Relaxed structures: amorphous SiO2/HfO2 with an oxide layer of 75% Dy and 25% Mg

Each slab has the added oxide between SiO2 below and HfO2 above. Learned potentials melted, quenched and relaxed it. DFT then relaxed only its middle, for up to 12 steps.

A slab (Dy6Hf24Mg2O107Si24), relaxed in r2SCAN:
163
Lattice="10.5 0 0 0 10.5 0 0 0 29" pbc="T T F"
O 4.016 4.548 5.348
O 9.2 5.596 5.419
O 5.059 8.904 5.428
O 1.372 5.433 5.467
O 3.246 7.139 5.527
O 6.581 5.103 5.553
O 7.426 7.683 5.593
O 5.934 2.507 5.711
O 7.062 10.428 5.666
O 8.515 2.015 5.814
O 2.529 9.743 5.806
Si 2.9 5.617 5.935
O 0.161 3.307 5.987
Si 5.436 4.038 6.019
Si 7.759 6.128 6.002
O 0.315 0.647 6.117
Si 0.003 4.905 6.141
Si 3.629 8.592 6.099
Si 6.535 8.962 6.094
Si 7.073 1.446 6.245
Si 9.963 1.967 6.517
Si 1.467 10.311 6.89
O 5.168 4.098 7.634
O 2.956 5.472 7.56
O 7.894 6.068 7.613
O 0.84 8.974 7.609
O 10.377 5.223 7.739
O 3.792 8.636 7.735
O 6.391 8.9 7.733
O 7.075 1.338 7.863
O 2.117 0.875 7.964
O 9.82 1.981 8.137
O 5.305 6.587 8.094
O 4.625 1.343 8.443
Si 4.356 5.309 8.358
Si 5.158 8.145 8.476
Si 9.157 5.873 8.592
O 9.729 7.354 9.022
Si 0.073 8.722 9.049
Si 3.193 1.208 9.121
Si 6.092 1.391 9.104
O 9.553 9.985 9.198
Si 9.427 1.098 9.451
O 4.246 4.911 9.936
O 8.636 5.133 9.92
O 3.084 2.611 9.963
O 5.869 2.75 10.056
O 5.042 8.379 10.06
O 5.909 0.183 10.174
O 8.028 1.455 10.171
O 3.317 0.058 10.252
O 1.11 8.627 10.339
O 0.154 1.402 10.491
Si 4.393 3.4 10.543
Si 4.585 9.721 10.932
Si 8.384 5.173 11.528
Si 1.791 8.926 11.791
Dy 6.633 1.478 11.864
O 3.416 8.87 11.925
O 8.971 3.697 12.013
Si 0.321 1.157 12.052
O 4.675 3.197 12.126
O 6.897 5.336 12.076
O 9.352 6.265 12.218
O 5.443 10.165 12.335
O 1.079 10.283 12.399
O 1.187 2.35 12.69
O 9.285 1.249 12.779
O 1.387 7.884 13.001
Mg 5.649 4.459 13.173
Si 8.906 2.768 13.313
O 1.167 4.873 13.562
Hf 0.1 6.589 13.673
O 7.371 2.859 13.866
Dy 5.473 8.677 13.93
Si 1.074 3.341 13.96
O 9.972 3.117 14.481
O 9.478 8.135 14.506
O 3.874 7.73 14.833
O 2.06 2.842 15.122
O 5.232 4.658 15.092
O 5.578 10.345 15.23
O 6.593 7.303 15.39
Dy 1.975 8.633 15.442
O 1.014 6.636 15.605
O 2.957 0.261 15.721
Mg 3.76 3.499 15.811
Dy 7.381 4.172 15.804
O 9.036 5.63 15.777
Hf 8.455 7.63 16.003
Si 4.492 0.484 16.218
Dy 4.65 6.521 16.41
O 4.865 2.056 16.676
Dy 1.241 1.368 16.776
O 0.539 9.749 16.829
Hf 0.367 5.365 16.978
O 0.204 3.358 17.1
O 8.051 9.458 17.091
O 2.813 4.618 17.194
O 7.832 2.675 17.28
O 2.901 7.795 17.294
O 4.57 10.097 17.617
O 6.084 4.765 17.768
O 9.622 7.449 17.767
O 5.934 7.52 18.159
O 9.369 4.998 18.418
Hf 6.548 9.413 18.365
Hf 9.803 9.587 18.387
O 10.016 1.049 18.482
O 2.567 1.404 18.475
Hf 6.218 2.729 18.455
Hf 9.523 2.978 18.763
O 1.233 5.979 18.883
O 5.963 0.866 19.092
Hf 2.638 4.305 19.13
Hf 2.571 7.603 19.137
Hf 3.933 0.474 19.396
Hf 6.001 5.915 19.404
O 3.899 6.07 19.395
O 4.4 3.303 19.635
Hf 9.631 6.553 19.599
O 7.685 3.298 19.747
O 0.851 3.458 19.741
O 0.68 8.506 19.673
O 8.019 9.094 19.651
O 4.042 8.961 19.76
O 7.755 6.48 19.98
O 2.555 4.931 21.363
O 6.057 4.932 21.363
O 9.555 4.931 21.362
O 2.554 10.183 21.375
O 6.056 10.182 21.373
O 9.553 10.182 21.378
O 2.555 2.402 21.562
O 6.052 2.403 21.563
O 9.553 2.403 21.564
O 2.555 7.656 21.567
O 6.053 7.655 21.567
O 9.555 7.655 21.568
Hf 0.805 3.517 21.844
Hf 4.304 3.516 21.847
Hf 7.803 3.517 21.845
Hf 0.805 8.77 21.86
Hf 4.305 8.768 21.857
Hf 7.804 8.769 21.858
Hf 2.554 6.178 22.949
Hf 6.053 6.178 22.949
Hf 9.553 6.177 22.95
Hf 2.554 0.933 22.957
Hf 6.054 0.931 22.956
Hf 9.553 0.935 22.959
O 0.804 4.882 23.319
O 4.305 4.882 23.32
O 7.807 4.883 23.32
O 0.805 10.137 23.334
O 4.308 10.134 23.331
O 7.802 10.136 23.334
O 0.804 2.079 23.374
O 4.302 2.076 23.378
O 7.802 2.078 23.375
O 0.804 7.323 23.378
O 4.303 7.322 23.379
O 7.802 7.323 23.378

A slab (Dy6Hf24Mg2O107Si24), relaxed in r2SCAN:
163
Lattice="10.5 0 0 0 10.5 0 0 0 29" pbc="T T F"
O 6.726 3.791 5.139
O 4.233 2.712 5.208
O 1.91 1.123 5.598
O 9.252 4.657 5.635
Si 5.255 3.833 5.824
O 4.84 5.424 5.802
O 0.233 6.815 5.952
O 0.331 9.541 5.974
Si 3.357 1.663 6.125
Si 7.985 3.82 6.167
O 4.16 0.255 6.353
O 8.543 8.26 6.427
O 8.288 2.269 6.485
Si 10.364 5.351 6.59
Si 10.164 8.204 6.587
Si 1.011 0.326 6.699
O 1.026 4.237 6.733
O 6.202 9.382 6.826
O 4.175 7.852 6.958
Si 4.406 6.244 7.168
Si 4.647 9.438 7.206
O 10.489 1.35 7.405
O 2.946 2.609 7.406
O 5.408 3.419 7.42
Si 7.622 9.087 7.48
O 7.623 4.59 7.557
O 3.037 5.492 7.559
Si 8.918 1.454 7.723
Si 2.288 4.052 7.734
O 8.337 10.475 7.817
O 1.908 10.267 7.924
O 9.9 5.67 8.122
O 10.433 8.205 8.201
Si 6.268 4.406 8.41
O 5.475 5.844 8.377
O 4.267 9.809 8.747
O 7.386 8.302 8.865
O 8.599 2.178 9.121
Si 10.288 6.881 9.128
O 1.807 4.036 9.264
Si 2.752 10.052 9.28
O 6.558 3.781 9.918
O 1.132 6.6 9.937
O 2.338 0.89 10.109
O 9.191 7.111 10.246
O 2.562 8.7 10.175
Si 7.849 2.695 10.431
Si 7.88 8.06 10.419
Si 2.383 4.516 10.689
O 3.31 5.913 10.749
Si 2.303 7.248 10.821
O 3.511 3.301 10.962
O 7.058 1.473 11.13
O 4.542 0.873 11.194
O 6.846 7.04 11.199
Si 3.131 1.676 11.284
O 8.116 9.278 11.399
O 8.796 3.366 11.475
Mg 5.266 4.07 11.671
O 1.319 4.548 11.838
Si 5.825 1.256 12.137
O 1.96 7.526 12.377
Si 7.229 6.362 12.629
O 2.463 1.559 12.723
O 8.707 5.862 12.844
O 5.346 2.568 12.933
Dy 10.055 4.288 12.898
O 5.967 5.373 12.879
O 5.895 0.046 13.205
Mg 7.47 9.445 13.178
O 7.119 7.53 13.84
Si 2.365 7.602 13.936
Dy 3.806 0.633 14.121
O 2.84 9.114 14.331
O 3.275 6.353 14.389
O 0.688 3.829 14.799
Dy 5.252 5.433 14.976
O 1.107 7.438 15.014
O 7.419 9.432 15.339
O 10.36 10.498 15.263
O 7.767 1.786 15.383
O 7.097 4.46 15.38
Si 7.22 7.812 15.491
Dy 0.322 2.007 15.871
Dy 1.869 5.302 15.873
Hf 1.232 9.351 15.906
O 2.326 0.743 15.994
O 5.024 0.85 15.951
O 5.749 7.386 15.998
O 3.846 4.168 16.094
Si 7.591 3.209 16.179
O 8.481 7.281 16.34
Hf 6.869 0.428 16.492
O 9.135 3.374 16.681
O 6.551 2.815 17.445
O 2.735 9.101 17.412
Hf 3.746 0.403 17.48
O 0.232 8.908 17.693
O 0.456 5.729 17.788
O 3.013 5.852 17.778
O 0.941 2.654 17.906
O 5.431 9.621 17.872
O 5.653 5.75 17.989
Dy 4.341 7.622 17.997
Hf 4.303 4.197 18.07
Hf 9.545 7.279 18.058
O 3.804 2.244 18.292
O 7.647 0.4 18.364
Hf 9.827 3.92 18.498
O 8.554 5.491 18.741
O 7.961 7.916 19.13
O 2.87 0.299 19.352
Hf 1.476 9.293 19.423
Hf 6.828 2.28 19.462
O 8.65 2.759 19.487
Hf 1.795 5.899 19.504
Hf 6.836 6.01 19.532
Hf 6.705 9.47 19.494
Hf 2.01 2.201 19.57
O 2.977 4.171 19.649
O 2.777 7.674 19.637
O 5.852 4.074 19.893
O 0.233 7.493 19.918
O 5.591 7.67 19.936
O 0.531 0.602 20.013
O 5.732 0.67 20.086
O 0.511 4.175 20.076
O 1.605 2.367 21.646
O 6.855 2.369 21.645
O 1.602 5.857 21.647
O 6.854 5.86 21.647
O 1.601 9.358 21.643
O 6.851 9.363 21.641
O 4.327 2.36 21.846
O 9.576 2.361 21.839
O 4.325 5.857 21.846
O 9.575 5.86 21.843
O 4.322 9.356 21.839
O 9.574 9.361 21.834
Hf 0.188 0.611 22.125
Hf 5.436 0.608 22.127
Hf 0.191 4.11 22.129
Hf 5.442 4.109 22.133
Hf 0.188 7.61 22.126
Hf 5.437 7.607 22.129
Hf 2.853 2.357 23.233
Hf 8.103 2.359 23.229
Hf 2.851 5.855 23.234
Hf 8.103 5.86 23.232
Hf 2.85 9.354 23.23
Hf 8.102 9.36 23.225
O 1.554 0.611 23.599
O 6.806 0.613 23.599
O 1.558 4.11 23.607
O 6.809 4.113 23.608
O 1.554 7.607 23.602
O 6.806 7.614 23.6
O 3.995 0.602 23.652
O 9.247 0.608 23.65
O 4 4.105 23.659
O 9.25 4.108 23.653
O 3.996 7.607 23.657
O 9.247 7.613 23.651

A slab (Dy6Hf24Mg2O107Si24), relaxed in r2SCAN:
163
Lattice="10.5 0 0 0 10.5 0 0 0 29" pbc="T T F"
O 2.177 1.953 5.075
O 4.917 3.121 5.337
O 10.025 1.533 5.493
O 7.594 2.522 5.589
O 1.139 9.95 5.595
O 7.888 10.375 5.722
Si 3.613 2.255 5.848
Si 1.027 1.058 5.853
O 4.228 0.771 6.022
Si 8.544 1.323 6.138
O 7.317 7.693 6.119
Si 6.32 3.353 6.174
O 6.665 4.953 6.181
O 0.892 7.412 6.334
O 9.104 5.886 6.455
O 3.289 8.769 6.473
Si 1.653 8.799 6.642
O 0.946 4.78 6.676
Si 7.343 9.203 6.722
Si 7.544 6.204 6.762
Si 0.102 6.146 6.983
Si 4.272 9.977 6.991
O 3.107 3.1 7.148
O 5.803 9.532 7.114
O 1.308 1.248 7.459
O 6.145 2.661 7.652
Si 2.081 4.221 7.683
O 8.712 1.345 7.782
O 3.034 5.487 8.039
O 8.376 9.32 8.002
O 1.35 9.315 8.184
O 7.179 6.339 8.34
O 3.615 0.023 8.376
Si 2.012 0.276 8.57
O 10.498 6.438 8.563
Si 8.544 0.18 8.906
O 5.271 4.582 9.096
Si 5.949 3.116 9.238
O 1.635 3.78 9.196
Si 4.132 5.714 9.169
O 4.878 7.122 9.159
Si 6.437 6.998 9.609
O 9.772 10.196 9.801
O 7.249 0.407 9.853
O 7.448 3.118 9.864
O 1.627 0.875 10.04
O 6.858 8.478 9.967
Si 10.335 6.351 10.163
O 4.935 2.394 10.32
O 8.905 5.695 10.37
O 3.266 5.655 10.528
Si 2.09 4.515 10.579
O 10.418 7.81 10.838
O 9.78 2.113 10.88
O 0.82 5.385 11.04
O 6.579 6.142 11.024
Si 6.939 9.762 10.995
Si 9.808 9.254 11.14
Si 8.231 2.583 11.21
Si 0.565 1.135 11.294
O 2.811 3.542 11.634
Si 7.984 5.55 11.68
Si 4.291 2.744 11.805
O 8.321 9.252 11.806
O 0.274 10.175 12.006
O 7.462 1.542 12.122
O 8.164 3.992 12.148
O 5.797 9.566 12.072
O 3.81 1.367 12.563
O 1.232 1.826 12.576
O 5.117 3.698 12.782
Mg 6.71 7.794 12.814
O 8.32 6.51 12.911
O 5.134 6.79 13.474
Si 2.444 1.39 13.566
Dy 3.46 5.403 13.645
Dy 7.091 2.709 13.99
Dy 4.852 10.136 14.094
O 2.509 10.41 14.214
O 1.553 6.478 14.422
O 6.785 8.751 14.604
O 8.905 1.585 14.731
O 2.581 2.557 14.669
O 5.805 1.319 14.829
Dy 9.739 6.611 14.774
O 10.195 8.602 14.949
Dy 8.565 10.017 15.282
Hf 5.626 7.175 15.408
O 4.289 5.464 15.548
O 4.132 8.521 15.481
Dy 1.936 8.444 15.559
O 7.478 6.125 15.683
O 7.464 3.339 16.075
O 0.349 3.442 16.172
O 0.39 0.846 16.631
Hf 2.037 2.099 16.612
Hf 9.166 2.308 16.671
O 7.589 0.77 16.82
O 3.839 1.113 16.767
Mg 5.785 1.963 16.77
O 9.823 6.568 17.075
Hf 7.291 4.965 17.322
O 2.168 6.537 17.345
O 5.596 6.615 17.447
Hf 0.488 4.964 17.549
Hf 3.953 5.111 17.501
O 2.386 3.863 17.599
O 5.533 3.92 17.626
O 2.11 9.323 17.75
O 9.155 9.319 17.804
O 9.113 4.105 17.869
O 5.71 9.393 18.009
Hf 3.962 0.004 18.465
Hf 0.39 10.421 18.506
Hf 7.43 10.404 18.599
O 2.073 1.331 18.664
O 5.711 1.318 18.735
O 9.261 1.411 18.662
Hf 9.234 7.461 18.985
Hf 2.186 7.544 19.108
O 7.521 5.938 19.189
Hf 5.691 7.628 19.184
O 0.455 5.892 19.346
O 3.906 5.971 19.339
O 0.407 8.515 19.48
O 7.522 8.489 19.525
O 3.881 8.578 19.475
O 0.464 3.263 20.159
O 3.942 3.252 20.199
O 7.444 3.259 20.206
O 3.888 0.701 20.427
O 0.412 0.678 20.453
O 7.505 0.731 20.475
Hf 2.198 2.253 20.626
Hf 5.698 2.267 20.614
Hf 9.203 2.273 20.632
O 5.687 6.697 21.047
O 2.185 6.697 21.053
O 9.199 6.693 21.052
Hf 3.956 5.163 21.25
Hf 7.461 5.161 21.25
Hf 0.456 5.16 21.252
O 2.205 4.174 21.748
O 5.707 4.177 21.747
O 2.19 9.268 21.73
O 5.695 9.269 21.718
O 9.19 9.264 21.733
O 9.205 4.17 21.757
Hf 0.435 10.366 22.277
Hf 3.937 10.369 22.267
Hf 7.438 10.368 22.278
O 2.195 1.204 22.432
O 5.694 1.204 22.434
O 9.196 1.2 22.45
Hf 2.192 7.6 22.858
Hf 5.693 7.605 22.853
Hf 9.196 7.596 22.86
O 0.446 6.346 22.997
O 3.946 6.349 22.991
O 7.446 6.351 22.988
O 0.442 8.786 23.578
O 3.948 8.791 23.57
O 7.435 8.789 23.578

A slab (Dy6Hf24Mg2O107Si24), relaxed in r2SCAN:
163
Lattice="10.5 0 0 0 10.5 0 0 0 29" pbc="T T F"
O 7.251 0.693 5.294
O 0.292 7.362 5.324
O 4.544 0.043 5.377
O 1.915 9.595 5.449
O 9.718 9.804 5.409
O 3.735 7.748 5.519
O 0.119 4.393 5.742
O 5.562 2.706 5.767
Si 5.759 1.071 5.931
Si 0.486 8.895 5.894
Si 3.477 9.357 5.899
Si 8.717 0.44 6.025
O 9.642 1.796 6.024
O 4.323 5.068 6.024
Si 0.344 5.976 6.221
Si 3.5 6.407 6.481
Si 5.507 4.121 6.639
Si 10.071 3.192 6.736
O 1.92 6.02 6.698
O 6.832 5.11 6.771
O 9.479 6.137 7.15
O 5.866 0.78 7.527
O 8.721 3.647 7.501
O 0.529 8.757 7.528
O 3.595 9.379 7.528
O 8.28 10.356 7.497
Si 8.234 5.179 7.638
O 4.152 6.838 7.908
O 6.113 8.684 7.913
O 0.654 3.058 7.952
O 5.189 3.599 8.147
Si 6.819 10.139 8.18
Si 4.563 8.34 8.332
O 0.574 0.648 8.524
Si 0.458 9.596 8.9
O 7.453 5.219 9.088
Si 0.635 2.091 9.233
Si 5.977 4.401 9.401
O 1.847 9.132 9.681
O 6.973 10.334 9.813
O 4.386 8.575 9.923
O 9.862 9.21 10.013
O 1.968 2.016 10.143
O 9.898 2.458 10.214
O 5.037 5.357 10.22
O 6.345 3.07 10.26
Si 3 9.044 10.791
Mg 4.719 6.946 11.082
O 3.285 0.04 11.409
Si 7.161 10.364 11.426
Si 2.079 1.137 11.511
Si 10.128 9.47 11.636
Si 9.795 3.085 11.728
O 0.786 0.153 11.759
Si 6.757 2.978 11.784
O 2.984 7.813 11.82
O 8.265 3.604 11.946
O 0.474 4.223 11.887
O 8.636 10.031 12.019
O 6.933 1.346 12.109
O 6.111 9.349 12.158
O 6.111 6.765 12.541
O 0.073 8.236 12.539
O 2.322 2.299 12.635
O 2.785 5.064 12.757
O 10.083 2.069 12.911
O 5.827 3.53 12.943
Si 1.726 3.838 12.886
Si 6.123 8.195 13.325
Dy 4.795 5.271 13.693
Dy 1.538 7.046 13.652
Dy 8.32 1.818 14.123
O 4.666 7.904 14.074
O 1.273 3.925 14.447
O 7.287 8.478 14.411
O 2.288 8.928 14.692
O 8.576 3.831 14.839
O 4.579 10.312 14.81
O 10.38 6.16 14.97
O 9.582 0.367 15.103
Si 3.87 8.902 15.1
Dy 1.214 0.477 15.221
Dy 8.253 6.609 15.174
O 6.296 5.67 15.335
O 2.925 1.886 15.488
O 3.086 5.814 15.522
O 4.677 3.707 15.56
O 6.906 1.374 15.794
Hf 4.891 1.473 15.767
Hf 10.128 4.265 15.81
Mg 8.274 9.695 15.909
Hf 2.596 3.768 16.164
O 0.585 2.558 16.421
Si 5.65 4.737 16.442
O 4.109 8.415 16.626
O 8.915 7.995 16.696
O 8.859 5.315 17.187
O 1.22 5.1 17.32
O 1.143 10.466 17.345
O 6.416 3.725 17.416
O 1.368 7.783 17.389
Hf 3.132 6.851 17.478
O 5.057 0.909 17.609
O 4.857 5.618 17.554
O 8.447 0.131 17.669
Hf 10.179 6.86 17.78
Hf 10.29 1.348 18.003
Hf 6.973 1.597 18.079
O 8.733 2.705 18.069
O 3.257 3.459 18.061
O 6.739 8.302 18.742
Dy 4.886 9.502 18.991
Hf 8.204 4.359 19.1
O 3.184 8.076 19.085
Hf 1.535 9.365 19.107
O 0.739 2.55 19.176
Hf 1.524 4.255 19.198
Hf 5.014 4.251 19.192
Hf 8.305 9.256 19.205
O 10.048 8.109 19.282
O 10.129 5.328 19.505
O 2.988 0.131 19.627
O 10.225 0.152 19.642
O 6.785 0.273 19.632
O 6.574 2.915 19.607
O 3.213 5.422 19.624
O 6.627 5.488 19.604
O 1.405 4.284 21.275
O 4.905 4.282 21.273
O 8.402 4.285 21.276
O 1.407 9.535 21.272
O 4.903 9.531 21.274
O 8.402 9.534 21.271
O 1.405 1.561 21.468
O 4.904 1.558 21.468
O 8.404 1.56 21.467
O 1.403 6.81 21.466
O 4.904 6.807 21.468
O 8.403 6.809 21.467
Hf 3.154 0.444 21.759
Hf 6.653 0.444 21.758
Hf 10.154 0.447 21.755
Hf 3.153 5.693 21.756
Hf 6.653 5.693 21.759
Hf 10.153 5.695 21.759
Hf 1.405 3.03 22.859
Hf 4.905 3.029 22.857
Hf 8.404 3.029 22.859
Hf 1.405 8.28 22.855
Hf 4.904 8.277 22.857
Hf 8.404 8.28 22.855
O 3.155 4.321 23.23
O 6.652 4.32 23.231
O 10.154 4.323 23.232
O 3.153 9.57 23.231
O 6.654 9.571 23.23
O 10.153 9.573 23.225
O 3.154 1.88 23.286
O 6.655 1.88 23.285
O 10.154 1.881 23.283
O 3.153 7.129 23.282
O 6.654 7.13 23.284
O 10.154 7.133 23.283

A slab (Dy6Hf24Mg2O107Si24), relaxed in r2SCAN:
163
Lattice="10.5 0 0 0 10.5 0 0 0 29" pbc="T T F"
O 6.674 5.241 5.261
O 9.338 4.465 5.401
O 5.724 2.921 5.505
O 8.583 6.984 5.49
O 5.652 0.36 5.634
O 3.814 4.537 5.716
O 0.122 8.522 5.732
O 7.84 9.416 5.729
O 0.932 2.723 5.777
Si 8.158 5.497 5.89
O 5.369 8.294 5.881
O 1.144 0.239 5.975
Si 5.435 4.437 5.959
O 3.397 1.702 6.068
O 3.029 6.829 6.097
Si 9.041 8.372 6.146
Si 5.002 1.686 6.251
Si 6.322 9.556 6.295
Si 0.051 3.935 6.355
Si 1.845 1.586 6.478
O 1.177 5.092 6.577
O 2.973 9.179 6.622
Si 1.333 9.261 6.579
Si 2.759 5.348 6.678
Si 4.019 7.942 6.713
O 5.596 4.886 7.522
O 8.157 5.403 7.518
O 9.838 3.473 7.75
O 5.412 1.902 7.796
O 8.956 8.503 7.768
O 6.14 9.698 7.912
O 1.737 1.59 8.097
O 4.577 7.365 8.149
O 0.969 8.95 8.136
O 3.217 5.222 8.261
Si 8.679 4.283 8.568
Si 4.744 5.787 8.575
O 9.903 0.354 8.83
Si 9.995 9.21 8.781
O 7.448 3.324 9.026
Si 6.287 2.235 9.127
Si 0.718 1.247 9.351
Si 6.28 9.872 9.484
O 6.968 0.826 9.629
O 9.372 4.737 9.93
O 5.221 5.629 10.077
O 0.484 2.64 10.154
O 10.039 8.743 10.32
O 5.341 2.651 10.359
O 1.33 0.228 10.502
O 6.976 8.794 10.505
O 4.902 9.921 10.483
Si 9.844 3.516 10.927
O 8.669 2.473 11.287
Si 0.394 9.681 11.373
Mg 4.856 1.164 11.491
Dy 5.742 4.417 11.742
Si 5.862 9.103 11.72
O 1.431 8.659 12.123
O 10.278 4.338 12.281
O 7.672 4.922 12.396
O 9.942 10.393 12.428
O 5.235 7.951 12.57
O 6.28 10.466 12.553
Dy 8.29 1.135 12.819
O 4.572 2.499 12.85
Si 8.945 4.516 13.243
Si 1.59 7.965 13.535
O 2.348 6.539 13.736
Mg 4.303 6.791 13.756
O 8.839 3 13.932
O 5.357 5.114 13.929
Si 4.825 2.118 14.367
O 0.321 7.749 14.541
O 9.142 5.433 14.62
O 2.629 8.773 14.573
O 6.435 1.895 14.666
O 4.272 0.664 14.884
O 7.929 9.454 15.201
O 4.186 3.185 15.434
Hf 6.468 0.093 15.647
Dy 8.839 7.523 15.724
Hf 5.643 4.851 15.833
Dy 9.357 3.597 15.925
O 4.184 6.584 15.89
Hf 1.794 7 15.938
O 5.117 9.087 16.046
O 6.6 6.765 16.144
Hf 3.08 10.025 16.077
O 1.135 10.439 16.06
O 0.94 2.474 16.226
O 1.78 5.09 16.387
O 9.115 1.347 16.515
Si 5.272 7.582 16.625
Si 0.213 1.076 16.718
Hf 2.632 3.457 16.863
O 7.355 4.168 16.854
O 0.152 7.468 17.087
O 2.814 8.266 17.24
O 6.506 0.723 17.506
O 4.41 4.432 17.517
O 3.519 0.784 17.75
O 9.824 4.496 17.889
O 8.271 7.837 18.089
O 0.202 0.841 18.327
O 5.222 7.739 18.262
O 1.891 3.288 18.746
Dy 8.502 0.794 18.869
Hf 8.007 4.282 18.856
Hf 5.242 0.814 19.115
Hf 10.27 7.83 19.066
O 6.548 2.832 19.181
O 1.432 6.42 19.241
Hf 3.072 7.836 19.207
Hf 5.005 4.318 19.397
Hf 0.578 4.622 19.402
O 6.628 5.646 19.369
O 1.433 9.035 19.369
Dy 1.988 0.689 19.489
Hf 6.91 7.9 19.467
O 6.632 9.858 19.604
O 9.204 2.804 19.804
O 3.895 9.713 19.836
O 4.089 2.434 19.866
O 3.944 6.033 19.883
O 9.345 6.011 19.867
O 9.243 9.443 19.874
O 0.146 0.824 21.47
O 5.395 0.815 21.465
O 0.14 4.332 21.467
O 5.389 4.318 21.461
O 0.148 7.838 21.477
O 5.396 7.814 21.468
O 2.865 0.822 21.662
O 8.116 0.822 21.666
O 2.86 4.321 21.653
O 8.112 4.328 21.66
O 2.866 7.824 21.665
O 8.118 7.827 21.672
Hf 3.976 2.572 21.942
Hf 9.225 2.577 21.947
Hf 3.98 6.071 21.944
Hf 3.981 9.572 21.949
Hf 9.23 6.077 21.956
Hf 9.234 9.577 21.961
Hf 6.638 4.321 23.049
Hf 1.392 0.825 23.055
Hf 6.641 0.82 23.053
Hf 1.392 4.325 23.05
Hf 1.398 7.827 23.06
Hf 6.643 7.819 23.057
O 0.092 2.584 23.421
O 5.341 2.572 23.419
O 0.099 6.081 23.43
O 5.345 6.064 23.422
O 0.098 9.584 23.441
O 5.346 9.568 23.427
O 2.535 2.576 23.472
O 7.783 2.573 23.472
O 2.542 6.071 23.471
O 7.788 6.069 23.481
O 2.541 9.577 23.477
O 7.787 9.573 23.483

A slab (Dy6Hf24Mg2O107Si24), relaxed in r2SCAN:
163
Lattice="10.5 0 0 0 10.5 0 0 0 29" pbc="T T F"
O 9.456 5.36 5.313
O 6.75 5.894 5.334
O 4.896 7.964 5.309
O 4.37 0.25 5.609
O 0.571 7.324 5.609
O 1.628 4.806 5.695
O 2.514 9.02 5.71
O 4.18 5.397 5.767
Si 5.356 6.507 5.928
Si 0.357 5.767 6.048
Si 4.083 9.208 6.033
O 6.089 2.103 6.076
O 3.513 2.834 6.054
Si 8.049 5.33 6.14
O 0.042 10.028 6.063
Si 1.043 8.726 6.27
Si 4.574 1.642 6.427
Si 3.06 4.377 6.368
O 7.927 3.803 6.648
O 8.487 1.21 6.845
Si 7.349 2.369 7.056
Si 9.803 0.37 7.267
O 8.207 6.273 7.46
O 5.62 6.753 7.51
O 4.476 9.098 7.614
O 0.142 5.611 7.669
O 1.114 8.47 7.862
O 4.504 1.344 8.032
O 0.369 1.413 7.972
O 2.906 4.525 7.991
Si 4.758 7.742 8.448
O 9.441 9.755 8.396
O 6.78 2.412 8.592
Si 9.351 6.058 8.574
O 3.315 7.041 8.614
Si 0.017 8.71 9.02
Si 3.015 5.579 9.21
Si 5.476 1.71 9.279
O 9.618 7.43 9.325
Si 0.457 1.702 9.585
O 0.885 3.241 9.65
O 9.416 4.982 9.823
O 5.504 8.172 9.812
O 5.792 0.319 10.041
O 1.623 5.66 10.056
O 4.259 5.257 10.167
O 1.699 0.954 10.301
Si 0.454 4.597 10.322
O 9.576 1.418 10.389
O 4.844 2.726 10.352
O 0.793 9.064 10.38
O 3.461 9.571 10.499
Si 5.076 9.505 10.648
Si 1.992 10.004 10.931
Si 5.029 4.183 11.103
O 6.588 4.459 11.38
O 8.428 9.887 11.719
Si 8.908 0.962 11.839
O 0.22 4.426 11.927
O 8.615 7.125 11.903
O 5.43 9.404 12.199
Dy 8.395 5.083 12.319
O 7.832 2.002 12.357
O 4.392 4.094 12.577
Si 8.562 8.532 12.624
O 1.875 9.936 12.562
O 10.205 0.881 12.864
Si 0.899 4.884 13.376
O 1.885 6.15 13.375
O 10.064 8.729 13.396
Si 0.493 10.115 13.435
Dy 6.187 2.947 13.582
Si 5.709 8.614 13.594
O 7.323 8.426 13.688
O 4.925 7.261 13.759
O 10.072 5.453 14.114
O 1.589 3.676 14.171
O 7.5 4.508 14.279
Dy 3.848 5.515 14.334
Mg 0.714 7.263 14.658
O 5.216 9.698 14.773
O 0.956 10.11 14.971
O 4.681 3.663 15.06
O 8.291 10.422 15.061
O 6.372 1.972 15.646
Dy 3.1 9.841 15.636
O 2.385 7.802 15.823
Dy 8.852 5.116 15.928
Hf 6.697 0.076 16.027
O 9.817 7.38 16.051
O 2.626 1.71 16.231
Hf 1.614 3.463 16.178
Dy 9.682 9.49 16.323
O 10.106 3.164 16.358
O 2.78 5.098 16.362
Hf 5.702 3.652 16.718
O 5.611 5.676 16.672
O 6.88 8.915 17.305
O 0.557 5.477 17.535
O 4.123 10.385 17.52
O 0.352 0.525 17.628
O 7.94 0.705 17.642
O 7.682 3.604 17.568
Hf 2.479 6.726 17.611
O 8.081 6.219 17.79
Hf 9.409 2.041 17.92
Hf 6.173 7.035 18.017
Hf 3.183 1.646 18.145
Mg 9.903 7.059 18.091
O 4.623 2.903 18.154
O 4.163 7.706 18.219
O 1.659 3.004 18.338
O 1.272 8.224 18.361
O 9.335 8.841 18.644
Hf 7.648 9.858 19.217
Hf 0.805 4.565 19.317
Hf 7.969 4.774 19.256
Hf 0.578 9.863 19.251
O 9.55 3.344 19.383
Hf 4.519 9.453 19.351
O 2.551 0.296 19.649
O 6.232 5.726 19.611
O 2.335 5.831 19.575
O 5.89 0.442 19.669
O 6.21 8.412 19.663
O 9.425 0.611 19.776
O 9.636 5.887 19.777
O 0.762 4.588 21.381
O 4.269 4.589 21.383
O 7.763 4.585 21.385
O 0.762 9.838 21.381
O 4.272 9.838 21.382
O 7.763 9.836 21.385
O 0.762 1.861 21.574
O 4.264 1.863 21.576
O 7.761 1.861 21.581
O 0.764 7.113 21.573
O 4.266 7.113 21.577
O 7.765 7.112 21.579
Hf 2.514 0.749 21.865
Hf 6.013 0.746 21.87
Hf 9.512 0.746 21.868
Hf 2.515 5.999 21.865
Hf 6.015 5.996 21.869
Hf 9.513 5.997 21.867
Hf 0.763 3.333 22.963
Hf 4.264 3.332 22.965
Hf 7.763 3.332 22.968
Hf 0.766 8.583 22.963
Hf 4.268 8.583 22.966
Hf 7.766 8.582 22.968
O 2.513 4.625 23.335
O 6.013 4.623 23.342
O 9.512 4.625 23.339
O 2.515 9.875 23.334
O 6.014 9.873 23.344
O 9.514 9.874 23.34
O 2.512 2.185 23.389
O 6.011 2.182 23.395
O 9.514 2.184 23.392
O 2.515 7.435 23.39
O 6.016 7.431 23.394
O 9.517 7.434 23.391
